Relaxed structures from a DFT study of these cases:
- an O vacancy with added NH near the interface of amorphous Al2O3 on amorphous InGaZnO4
- an O vacancy near the interface of amorphous Al2O3 on amorphous InGaZnO4

They can include metastable forms and reference structures, such as a clean host or a free molecule. Learned potentials proposed many of the starting structures, and made any amorphous part.

A periodic cell (Al52Ga20HIn20NO157Zn20, charge +2), relaxed in r2SCAN:
271
Lattice="11 0 0 0 11 0 0 0 25.6374" pbc="T T T"
O 7.573 9.474 0.239
Ga 8.289 3.751 0.302
O 0.282 9.911 0.25
In 2.575 3.95 0.506
Zn 6.953 0.244 0.715
Zn 3.552 0.539 0.701
O 5.696 7.171 0.651
Ga 5.69 5.292 1.086
O 8.963 5.325 1.094
In 3.577 7.508 1.097
In 9.413 9.091 1.061
O 5.857 3.236 1.185
In 10.952 6.144 1.187
O 1.395 7.717 1.154
O 3.838 5.378 1.349
O 9.094 2.702 1.624
O 3.34 9.815 1.619
O 3.089 2.206 1.659
Zn 0.005 2.894 1.655
O 0.401 0.97 1.752
Zn 1.462 9.639 1.857
O 0.925 4.481 2.2
O 5.822 0.3 2.382
O 8.77 10.626 2.449
O 9.628 7.545 2.548
Ga 5.782 2.134 2.588
O 6.387 5.561 2.88
Zn 8.433 5.824 2.946
Ga 10.349 0.306 3.087
O 4.289 7.698 3.107
Ga 2.832 2.036 3.453
Zn 8.845 2.887 3.522
O 0.378 9.733 3.504
In 4.258 9.886 3.512
O 1.025 6.724 3.739
O 7.142 2.127 3.845
O 4.581 2.712 3.905
Zn 4.951 4.72 3.963
Ga 1.319 4.882 3.994
Ga 10.708 7.992 3.991
In 7.35 10.933 4.126
O 2.907 0.382 4.195
O 9.349 4.572 4.247
Zn 2.849 7.135 4.276
In 6.025 7.333 4.3
O 1.618 3.018 4.372
O 10.089 1.481 4.479
O 6.007 9.396 4.492
O 3.184 5.207 4.598
O 7.919 6.913 5.016
Zn 1.582 10.209 5.032
O 2.935 8.848 5.135
Ga 5.707 2.444 5.501
O 8.747 10.064 5.455
O 6.144 4.269 5.552
Zn 0.124 2.946 5.664
O 10.635 8.146 5.799
O 6.569 0.911 5.944
O 0.829 4.91 5.927
In 8.292 5.011 5.954
O 5.046 6.841 6.138
In 2.777 4.079 6.416
In 9.74 0.554 6.456
O 4.136 2.368 6.605
In 8.637 8.259 6.596
Zn 0.27 6.545 6.739
O 0.794 10.771 6.721
In 3.854 8.305 6.937
O 9.714 2.635 7.021
Zn 2.728 0.942 7.079
O 1.492 2.527 7.176
Zn 5.654 5.388 7.327
O 4.117 10.411 7.314
O 9.384 6.314 7.394
O 1.724 7.693 7.602
In 6.316 10.834 7.662
O 7.418 4.436 7.776
O 7.013 8.835 7.806
Ga 0.775 9.298 7.857
O 8.412 0.419 8.118
O 4.003 4.54 8.079
In 8.068 2.546 8.488
O 6.061 1.881 8.643
Ga 4.391 2.704 8.554
O 10.081 9.062 8.609
In 0.228 3.047 8.78
Zn 8.514 5.518 9.012
O 3.289 1.179 9.124
O 4.157 8.336 9.058
O 5.91 6.123 9.21
Ga 3.833 10.24 9.22
O 1.907 9.776 9.326
O 10.895 1.162 9.622
O 9.409 3.811 9.614
Zn 2.215 7.649 9.569
In 6.278 8.161 9.647
O 5.647 10.406 9.828
In 9.326 10.897 9.947
O 1.703 3.893 9.966
Zn 1.598 0.515 10.119
Ga 9.957 7.902 10.11
Ga 4.621 5.271 10.202
O 8.29 7.065 10.204
O 0.464 6.934 10.342
O 4.53 3.403 10.374
Zn 6.089 1.286 10.551
O 8.045 1.48 10.581
O 3.157 6.402 10.719
Ga 2.868 2.978 11.154
O 9.739 9.361 11.289
In 1.224 5.348 11.527
In 9.208 2.824 11.645
O 2.18 1.38 11.707
O 3.36 9.359 11.797
O 5.406 5.9 11.916
Zn 7.488 6.254 11.906
Ga 4.198 7.504 11.918
O 5.88 8.45 11.901
O 10.97 3.682 12.144
O 5.223 1.238 12.244
O 8.159 4.529 12.334
Zn 4.986 10.331 12.317
O 2.831 4.226 12.495
O 10.138 1.118 12.805
Ga 0.972 1.261 13.072
Ga 9.784 8.887 13.074
O 8.28 7.716 13.18
Ga 2.293 9.126 13.317
Zn 4.349 4.913 13.351
O 0.553 8.265 13.4
O 3.281 7.353 13.481
O 0.64 5.593 13.6
Ga 5.927 2.088 13.669
Ga 6.664 8.403 13.714
O 7.778 2.241 13.834
Al 0.061 3.984 13.893
O 1.528 10.748 13.944
O 5.886 3.905 13.958
Al 7.8 4.1 13.998
O 6.163 10.14 13.997
O 1.045 2.586 14.318
Al 0.678 6.96 14.619
O 9.502 9.882 14.578
In 9.341 1.043 14.778
O 9.511 3.887 14.799
O 7.484 5.591 14.983
O 3.129 9.228 15.096
O 5.754 7.576 15.206
O 4.126 5.686 15.302
Al 3.663 7.505 15.308
O 5.337 1.474 15.372
O 10.228 7.192 15.585
Al 6.116 10.879 15.591
Al 5.834 5.661 15.733
O 1.995 6.777 15.731
Al 1.961 10.417 15.687
O 3.08 3.4 15.853
Al 8.661 6.462 16.013
Al 9.859 8.929 16.04
N 7.832 0.327 16.143
Al 1.433 2.527 16.084
Al 2.498 5.066 16.098
O 0.738 4.301 16.225
O 2.247 0.994 16.331
O 10.544 1.937 16.424
H 7.312 2.512 16.429
Al 4.573 2.738 16.447
O 8.21 8.21 16.371
O 0.47 9.643 16.399
Al 10.04 3.705 16.601
O 5.758 4.08 16.704
O 5.535 9.719 16.773
Al 6.518 8.181 16.926
O 8.896 5.06 17.124
O 7.775 2.678 17.268
O 4.001 7.653 17.296
O 6.669 6.324 17.36
Al 7.225 4.431 17.637
O 2.737 10.137 17.698
Al 7.871 0.961 17.878
O 2.615 5.214 17.875
Al 4.214 9.301 17.866
O 4.299 1.911 17.963
O 1.531 2.574 18.097
Al 0.992 9.552 18.119
Al 2.62 1.027 18.18
Al 2.796 6.875 18.364
O 10.195 3.447 18.47
Al 1.246 4.308 18.63
O 1.394 7.899 18.56
O 10.216 9.053 18.615
O 6.432 0.428 18.699
Al 10.877 1.79 18.68
O 6.753 8.467 18.708
O 0.875 0.2 18.84
O 9.329 0.77 18.797
O 0.12 5.673 18.868
Al 7.225 6.782 19.171
O 7.487 4.686 19.347
Al 9.464 4.97 19.258
O 8.966 6.769 19.311
Al 10.721 7.377 19.268
Al 5.095 1.465 19.525
O 4.556 9.305 19.654
Al 9.496 10.247 19.707
O 3.331 0.841 19.919
Al 6.37 9.904 19.851
O 3.479 6.728 19.988
O 5.967 6.353 20.349
O 1.896 4.238 20.357
O 0.441 1.913 20.47
O 5.992 2.761 20.471
O 7.996 10.139 20.537
Al 0.98 0.193 20.743
Al 6.154 4.587 20.81
Al 4.859 7.725 20.782
O 2.044 9.728 20.846
O 5.562 0.312 20.932
O 9.79 4.666 20.979
O 0.126 7.418 21.001
Al 3.746 10.409 20.997
Al 2.968 5.457 21.091
O 10.454 10.36 21.124
Al 1.311 2.992 21.494
O 6.227 8.736 21.471
O 4.393 4.545 21.648
Al 6.599 1.627 21.848
Al 1.665 8.164 21.793
Al 0.075 5.746 21.862
O 3.627 8.287 22.02
O 1.85 6.284 22.183
Al 7.6 9.595 22.178
O 8.263 2.319 22.267
O 7.19 4.839 22.311
Al 8.861 4.165 22.415
O 2.705 2.442 22.508
O 1.014 0.459 22.554
O 0.486 3.989 22.665
O 3.864 10.916 22.798
Al 4.151 3.35 22.937
Al 10.618 10.234 22.909
O 7 0.085 23.042
O 9.073 9.062 23.02
O 9.793 5.926 23.114
O 5.613 2.372 23.152
Al 2.477 0.852 23.335
O 0.77 8.839 23.29
O 5.027 6.447 23.557
Al 6.575 5.758 23.711
Al 4.15 7.918 23.651
Al 9.284 7.447 23.792
Al 5.353 10.83 23.776
Al 8.705 1.702 23.889
O 10.007 0.524 24.208
O 9.322 3.53 24.207
O 7.58 7.157 24.206
O 5.37 9.119 24.266
Al 0.106 3.939 24.352
O 4.064 3.475 24.701
O 2.835 8.04 24.784
O 2.151 0.537 24.994
Al 5.717 2.64 25.041
Al 1.052 8.386 25.033
O 6.689 4.603 25.095
O 7.514 1.954 25.205
O 0.998 5.157 25.235
Al 6.564 8.216 25.218
O 5.207 0.808 25.266
O 10.272 7.655 25.255
O 0.59 2.58 25.362
Al 0.446 0.746 25.522

A periodic cell (Al52Ga20HIn20NO157Zn20, charge +2), relaxed in r2SCAN:
271
Lattice="11 0 0 0 11 0 0 0 25.6374" pbc="T T T"
O 7.572 9.476 0.228
O 0.276 9.907 0.245
Ga 8.288 3.752 0.305
In 2.576 3.943 0.505
Zn 6.947 0.243 0.708
Zn 3.546 0.534 0.687
O 5.692 7.179 0.654
Ga 5.687 5.295 1.078
O 8.961 5.326 1.096
In 3.571 7.51 1.096
O 1.389 7.714 1.147
In 9.407 9.087 1.058
O 5.851 3.229 1.177
In 10.95 6.139 1.178
O 3.836 5.378 1.339
O 9.088 2.696 1.623
Zn 0 2.887 1.648
O 3.327 9.822 1.625
O 0.394 0.962 1.746
O 3.081 2.194 1.66
Zn 1.45 9.635 1.856
O 0.922 4.476 2.195
O 5.817 0.295 2.376
O 9.627 7.545 2.543
O 8.769 10.618 2.455
Ga 5.775 2.129 2.58
O 6.381 5.562 2.872
Zn 8.429 5.824 2.947
Ga 10.346 0.304 3.091
O 4.272 7.703 3.108
Ga 2.829 2.028 3.458
Zn 8.841 2.885 3.521
O 0.377 9.732 3.512
In 4.239 9.888 3.522
O 1.02 6.72 3.739
O 7.136 2.122 3.84
O 4.58 2.705 3.902
Zn 4.951 4.713 3.957
Ga 1.312 4.878 3.992
Ga 10.703 7.988 3.99
In 7.344 10.93 4.125
O 2.895 0.382 4.229
O 9.347 4.569 4.25
Zn 2.842 7.131 4.286
In 6.012 7.334 4.292
O 1.614 3.015 4.372
O 10.083 1.476 4.488
O 5.995 9.399 4.493
O 3.182 5.202 4.589
O 7.908 6.911 5.003
Zn 1.562 10.196 5.061
O 2.92 8.839 5.154
Ga 5.726 2.448 5.496
O 6.153 4.273 5.54
O 8.733 10.062 5.465
Zn 0.13 2.936 5.671
O 10.622 8.139 5.798
O 0.831 4.91 5.935
O 6.604 0.924 5.961
In 8.284 5.011 5.953
O 5.041 6.844 6.133
In 2.786 4.079 6.409
In 9.725 0.549 6.467
O 4.158 2.377 6.6
In 8.619 8.249 6.582
Zn 0.261 6.546 6.746
O 0.768 10.757 6.75
O 9.736 2.628 7.048
In 3.852 8.3 6.952
Zn 2.77 0.948 7.052
O 1.509 2.522 7.183
Zn 5.652 5.389 7.322
O 4.139 10.409 7.306
O 9.366 6.325 7.397
O 1.702 7.692 7.641
In 6.336 10.846 7.678
O 7.429 4.426 7.777
O 7.03 8.845 7.825
Ga 0.772 9.305 7.914
O 4.002 4.545 8.073
O 8.431 0.424 8.158
In 8.083 2.556 8.515
Ga 4.401 2.722 8.561
O 6.069 1.898 8.661
O 10.104 9.079 8.72
In 0.237 3.068 8.772
Zn 8.485 5.548 9.018
O 3.305 1.192 9.096
O 4.168 8.34 9.066
O 5.946 6.131 9.198
Ga 3.843 10.244 9.207
O 1.929 9.802 9.345
O 9.431 3.849 9.637
Zn 2.209 7.611 9.593
O 10.879 1.232 9.735
In 6.29 8.165 9.663
O 5.648 10.421 9.841
O 1.656 3.929 10.019
In 9.341 10.904 10.004
Zn 1.621 0.571 10.067
Ga 4.661 5.304 10.218
Ga 9.965 7.919 10.225
O 8.304 7.06 10.267
O 4.519 3.443 10.389
O 0.471 6.944 10.453
Zn 6.101 1.291 10.563
O 8.05 1.51 10.606
O 3.181 6.393 10.733
Ga 2.864 3.043 11.182
O 9.714 9.383 11.393
In 9.283 2.838 11.623
In 1.161 5.322 11.632
O 2.215 1.407 11.679
O 3.33 9.331 11.825
O 5.447 5.941 11.921
Ga 4.199 7.529 11.902
O 5.868 8.498 11.904
Zn 7.524 6.221 11.96
O 5.084 1.267 12.182
O 0.038 3.563 12.308
Zn 4.954 10.345 12.31
O 8.162 4.464 12.391
O 2.784 4.226 12.583
O 10.1 1.03 12.806
Ga 0.957 1.276 12.968
O 8.274 7.746 13.247
Ga 9.741 8.95 13.202
Ga 2.244 9.087 13.316
Zn 4.268 5.091 13.366
O 3.298 7.273 13.475
O 0.498 8.272 13.49
Ga 5.612 2.215 13.603
O 7.522 2.172 13.733
O 0.421 5.599 13.654
Ga 6.635 8.421 13.709
O 1.518 10.754 13.895
O 5.809 3.991 13.993
Al 7.747 4.048 14.038
O 6.165 10.172 13.98
Al 0.049 3.936 14.099
O 0.884 2.375 14.421
H 7.611 1.614 14.544
Al 0.579 6.952 14.696
O 9.4 3.576 14.847
O 9.503 9.898 14.791
In 9.763 1.014 14.888
O 7.531 5.551 15.013
O 3.139 9.214 15.05
O 5.741 7.566 15.178
O 5.201 1.481 15.294
Al 3.658 7.491 15.307
O 4.12 5.688 15.378
Al 6.079 10.948 15.549
Al 2.006 10.441 15.623
Al 5.848 5.606 15.728
O 1.974 6.763 15.704
O 3.058 3.403 15.834
O 10.215 7.2 15.766
N 7.839 0.581 15.97
O 0.644 4.241 16.044
Al 1.454 2.507 16.137
Al 2.461 5.06 16.085
Al 8.603 6.49 16.123
O 2.308 0.986 16.329
Al 9.887 8.921 16.308
Al 4.566 2.748 16.436
O 8.174 8.253 16.395
O 0.557 9.666 16.373
O 10.644 1.85 16.626
Al 9.866 3.551 16.688
O 5.775 4.041 16.725
O 5.554 9.758 16.732
Al 6.486 8.182 16.882
O 8.93 5.066 17.175
O 8.072 2.729 17.254
O 6.699 6.332 17.303
O 3.989 7.665 17.285
Al 7.276 4.293 17.611
O 2.806 10.156 17.716
Al 7.915 1.075 17.809
O 4.336 1.913 17.946
O 2.521 5.213 17.855
Al 4.265 9.302 17.868
O 1.594 2.587 18.093
Al 1.089 9.579 18.073
Al 2.676 1.034 18.178
Al 2.773 6.872 18.347
O 10.168 9.062 18.41
O 10.31 3.479 18.518
O 6.495 0.46 18.636
Al 10.912 1.761 18.64
O 1.387 7.929 18.553
O 9.347 0.745 18.749
Al 1.191 4.291 18.684
O 6.683 8.453 18.675
O 0.905 0.183 18.829
O 0.119 5.71 18.873
Al 7.196 6.757 19.119
Al 9.454 5.014 19.221
Al 10.711 7.399 19.232
O 7.476 4.707 19.315
O 8.944 6.817 19.266
Al 5.144 1.48 19.497
Al 9.5 10.228 19.635
O 4.563 9.321 19.656
Al 6.388 9.908 19.815
O 3.369 0.87 19.909
O 3.469 6.719 19.963
O 5.956 6.354 20.331
O 0.456 1.894 20.445
O 1.88 4.234 20.374
O 6.014 2.774 20.458
O 8.018 10.088 20.491
Al 0.986 0.178 20.721
Al 6.158 4.596 20.8
Al 4.857 7.73 20.766
O 2.077 9.738 20.839
O 5.608 0.321 20.884
O 9.767 4.708 20.947
O 0.113 7.46 20.965
Al 3.769 10.44 20.969
Al 2.959 5.461 21.087
O 10.472 10.307 21.055
Al 1.291 2.977 21.497
O 6.22 8.74 21.459
O 4.385 4.545 21.641
Al 6.616 1.638 21.839
Al 0.053 5.773 21.822
Al 1.668 8.165 21.775
O 3.62 8.243 22.015
Al 7.602 9.589 22.147
O 1.819 6.281 22.16
O 8.278 2.327 22.262
O 7.193 4.842 22.304
Al 8.878 4.184 22.404
O 1.002 0.448 22.528
O 2.688 2.441 22.513
O 0.426 3.967 22.644
O 3.879 10.925 22.766
Al 4.145 3.346 22.929
Al 10.612 10.221 22.87
O 6.999 0.081 23.011
O 9.074 9.064 22.996
O 5.613 2.374 23.136
O 9.786 5.938 23.093
Al 2.47 0.836 23.314
O 0.769 8.838 23.274
O 5.025 6.432 23.578
Al 4.147 7.904 23.648
Al 6.579 5.754 23.708
Al 9.279 7.452 23.781
Al 5.359 10.825 23.76
Al 8.716 1.714 23.886
O 10.009 0.52 24.185
O 9.315 3.54 24.216
O 7.578 7.16 24.199
Al 0.103 3.931 24.346
O 5.365 9.116 24.253
O 4.063 3.466 24.695
O 2.831 8.042 24.78
O 2.147 0.521 24.974
Al 5.716 2.635 25.032
Al 1.046 8.386 25.022
O 6.691 4.604 25.095
O 5.203 0.802 25.25
O 7.511 1.948 25.195
O 0.998 5.146 25.225
O 10.269 7.655 25.243
Al 6.559 8.217 25.211
O 0.587 2.57 25.354
Al 0.442 0.736 25.51

A periodic cell (Al52Ga20HIn20NO157Zn20, charge +1, net moment 1 μB), relaxed in r2SCAN:
271
Lattice="11 0 0 0 11 0 0 0 25.6374" pbc="T T T"
O 7.6 9.478 0.239
O 0.293 9.912 0.246
Ga 8.302 3.736 0.33
In 2.584 3.943 0.513
O 5.712 7.173 0.645
Zn 6.96 0.246 0.698
Zn 3.582 0.528 0.698
Ga 5.71 5.293 1.088
O 8.989 5.314 1.08
In 3.593 7.507 1.1
O 1.407 7.714 1.14
In 9.434 9.087 1.083
O 5.895 3.223 1.188
In 10.968 6.134 1.17
O 3.856 5.378 1.333
O 3.113 2.194 1.644
O 9.081 2.646 1.629
O 3.365 9.798 1.603
Zn 10.983 2.883 1.656
O 0.413 0.963 1.761
Zn 1.488 9.639 1.846
O 0.944 4.457 2.172
O 5.826 0.275 2.343
O 9.668 7.52 2.538
O 8.815 10.574 2.521
Ga 5.818 2.099 2.58
O 6.423 5.559 2.867
Zn 8.466 5.793 2.938
Ga 10.391 0.295 3.127
O 4.347 7.698 3.101
Ga 2.878 2.012 3.439
Zn 8.864 2.846 3.538
O 0.42 9.711 3.494
In 4.313 9.88 3.491
O 1.09 6.701 3.693
O 7.166 2.056 3.851
O 4.624 2.679 3.892
Zn 5.016 4.693 3.975
Ga 1.357 4.859 3.962
Ga 10.766 7.955 3.97
O 2.94 0.353 4.176
O 9.36 4.54 4.243
In 7.438 10.914 4.217
O 1.652 2.991 4.342
Zn 2.909 7.111 4.272
In 6.081 7.333 4.311
O 10.104 1.444 4.534
O 6.057 9.404 4.493
O 3.226 5.178 4.555
O 7.973 6.922 5.021
Zn 1.618 10.17 5.021
O 2.987 8.827 5.125
Ga 5.769 2.412 5.5
O 6.198 4.228 5.526
Zn 0.133 2.901 5.626
O 8.806 10.076 5.594
O 10.714 8.11 5.766
O 0.853 4.872 5.88
In 8.291 5.003 5.945
O 6.691 0.931 6.035
O 5.09 6.801 6.124
In 2.809 4.03 6.347
In 9.805 0.52 6.65
O 4.169 2.321 6.552
Zn 0.323 6.505 6.72
In 8.737 8.235 6.655
O 0.872 10.732 6.726
In 3.922 8.287 6.919
Zn 2.783 0.893 7.03
O 9.738 2.624 7.048
O 1.521 2.507 7.142
O 4.201 10.383 7.318
Zn 5.647 5.358 7.368
O 9.439 6.262 7.368
O 1.797 7.619 7.597
In 6.397 10.83 7.746
O 7.436 4.439 7.781
O 7.041 8.804 7.808
Ga 0.839 9.223 7.828
O 3.98 4.492 8.036
O 8.461 0.419 8.339
In 8.078 2.574 8.497
Ga 4.383 2.698 8.509
O 10.137 8.916 8.477
O 6.061 1.916 8.65
In 0.265 3.105 8.714
O 3.317 1.175 9.049
Zn 8.517 5.556 8.993
O 4.201 8.287 9.021
Ga 3.862 10.183 9.218
O 5.939 6.039 9.296
O 1.943 9.757 9.293
O 10.934 1.172 9.456
O 9.484 3.89 9.596
Zn 2.285 7.584 9.568
In 6.309 8.092 9.615
Zn 1.64 0.563 9.946
O 5.642 10.443 9.872
O 1.638 3.966 10.015
Ga 9.98 7.931 10.056
O 8.341 7.048 10.235
In 9.362 0.192 10.325
Ga 4.684 5.25 10.343
O 4.513 3.381 10.404
O 0.509 7.009 10.438
Zn 6.012 1.451 10.565
O 7.979 1.75 10.65
O 3.195 6.374 10.802
Ga 2.821 3.059 11.15
O 9.732 9.384 11.246
O 2.228 1.391 11.589
In 9.224 3.119 11.588
In 1.193 5.398 11.633
O 3.414 9.328 11.635
O 5.952 8.317 11.749
Zn 7.426 6.354 11.983
Ga 4.274 7.455 11.981
Zn 5.237 10.157 12.032
O 5.372 5.819 12.093
O 5.307 1.062 12.276
O 0.002 3.706 12.316
O 10.165 1.04 12.428
O 8.043 4.574 12.449
O 2.75 4.184 12.6
Ga 0.97 1.276 12.86
Ga 9.784 8.958 13.035
Ga 2.236 9.148 13.034
O 8.315 7.766 13.227
Zn 4.382 4.671 13.413
O 0.524 8.335 13.411
O 3.258 7.595 13.524
O 0.486 5.703 13.679
Ga 5.997 1.782 13.772
O 1.591 10.737 13.789
O 7.819 2.061 13.944
O 5.854 3.614 14.061
Al 0.057 4.042 14.106
Al 7.689 3.986 14.078
O 6.08 10.032 14.087
Ga 6.933 8.428 14.199
O 0.728 2.321 14.341
O 9.464 10.058 14.47
In 9.614 1.21 14.578
Al 0.552 7.082 14.708
O 9.405 3.791 14.841
O 7.372 5.559 15.008
O 3.392 9.513 15.201
O 5.068 1.245 15.329
O 4.069 5.675 15.275
Al 3.65 7.536 15.313
O 5.602 7.575 15.293
Al 4.927 10.469 15.351
Al 1.887 10.468 15.55
O 1.965 6.866 15.71
O 10.11 7.381 15.7
O 3.031 3.371 15.78
Al 5.755 5.663 15.85
O 0.687 4.257 15.943
Al 2.436 5.062 16.017
Al 8.579 6.478 16.009
O 7.924 8.253 16.041
H 7.694 10.611 15.959
Al 1.378 2.504 16.082
Al 9.661 9.227 16.108
O 2.22 0.978 16.295
O 0.456 9.708 16.309
Al 4.545 2.684 16.367
O 10.502 1.862 16.499
N 8.438 10.745 16.649
Al 9.728 3.518 16.672
O 5.697 4.051 16.76
O 5.452 9.751 16.869
Al 6.375 8.187 16.977
O 8.863 5.098 17.137
O 8.017 2.71 17.205
O 3.934 7.654 17.314
O 6.623 6.368 17.367
Al 7.237 4.252 17.623
O 2.486 5.213 17.796
O 2.711 10.173 17.764
Al 7.965 1.101 17.903
O 4.277 1.899 17.916
O 1.523 2.591 18.047
Al 4.131 9.281 17.958
Al 0.957 9.608 18.048
Al 2.615 1.037 18.172
Al 2.693 6.86 18.341
O 10.296 3.52 18.475
O 1.347 7.962 18.518
O 10.162 9.129 18.54
O 6.503 0.501 18.662
Al 10.893 1.818 18.73
Al 1.164 4.313 18.656
O 6.759 8.482 18.702
O 0.85 0.221 18.842
O 0.114 5.747 18.862
O 9.335 0.92 18.974
Al 7.196 6.756 19.143
Al 9.453 5.043 19.213
Al 10.689 7.447 19.248
O 7.47 4.716 19.315
O 8.938 6.827 19.267
Al 5.118 1.493 19.471
O 4.564 9.317 19.687
Al 9.504 10.318 19.708
Al 6.395 9.942 19.819
O 3.337 0.886 19.908
O 3.44 6.735 19.944
O 1.889 4.25 20.343
O 5.94 6.365 20.337
O 5.994 2.786 20.445
O 0.495 1.93 20.479
O 8.008 10.133 20.528
Al 0.999 0.199 20.751
Al 6.147 4.604 20.803
Al 4.85 7.739 20.785
O 5.573 0.336 20.882
O 9.774 4.715 20.937
O 2.083 9.753 20.86
O 0.113 7.475 20.977
Al 3.769 10.472 20.983
Al 2.953 5.479 21.078
O 10.476 10.359 21.12
Al 1.331 3.016 21.51
O 6.223 8.746 21.47
O 4.379 4.564 21.635
Al 6.609 1.647 21.832
Al 0.054 5.793 21.82
Al 1.665 8.174 21.785
O 3.618 8.231 22.029
O 1.821 6.284 22.163
Al 7.602 9.595 22.165
O 8.277 2.335 22.254
O 7.197 4.853 22.297
Al 8.882 4.193 22.398
O 2.711 2.466 22.529
O 1.028 0.469 22.559
O 0.442 3.991 22.644
O 3.883 10.934 22.782
Al 4.162 3.379 22.942
Al 10.626 10.242 22.91
O 6.987 0.091 23.007
O 9.076 9.076 23.017
O 5.628 2.406 23.13
O 9.783 5.947 23.086
Al 2.49 0.862 23.341
O 0.779 8.848 23.287
O 5.037 6.424 23.571
Al 6.594 5.755 23.717
Al 4.162 7.896 23.656
Al 9.29 7.461 23.789
Al 5.364 10.821 23.766
Al 8.732 1.732 23.881
O 10.017 0.533 24.2
O 9.328 3.543 24.205
O 7.589 7.163 24.204
Al 0.113 3.937 24.346
O 5.382 9.113 24.261
O 4.081 3.48 24.706
O 2.847 8.039 24.782
O 2.167 0.536 24.997
Al 5.738 2.649 25.032
Al 1.063 8.386 25.028
O 6.703 4.596 25.094
O 5.217 0.814 25.238
O 7.524 1.947 25.183
O 1.017 5.153 25.213
O 10.283 7.66 25.246
Al 6.582 8.223 25.222
O 0.592 2.576 25.358
Al 0.459 0.745 25.53
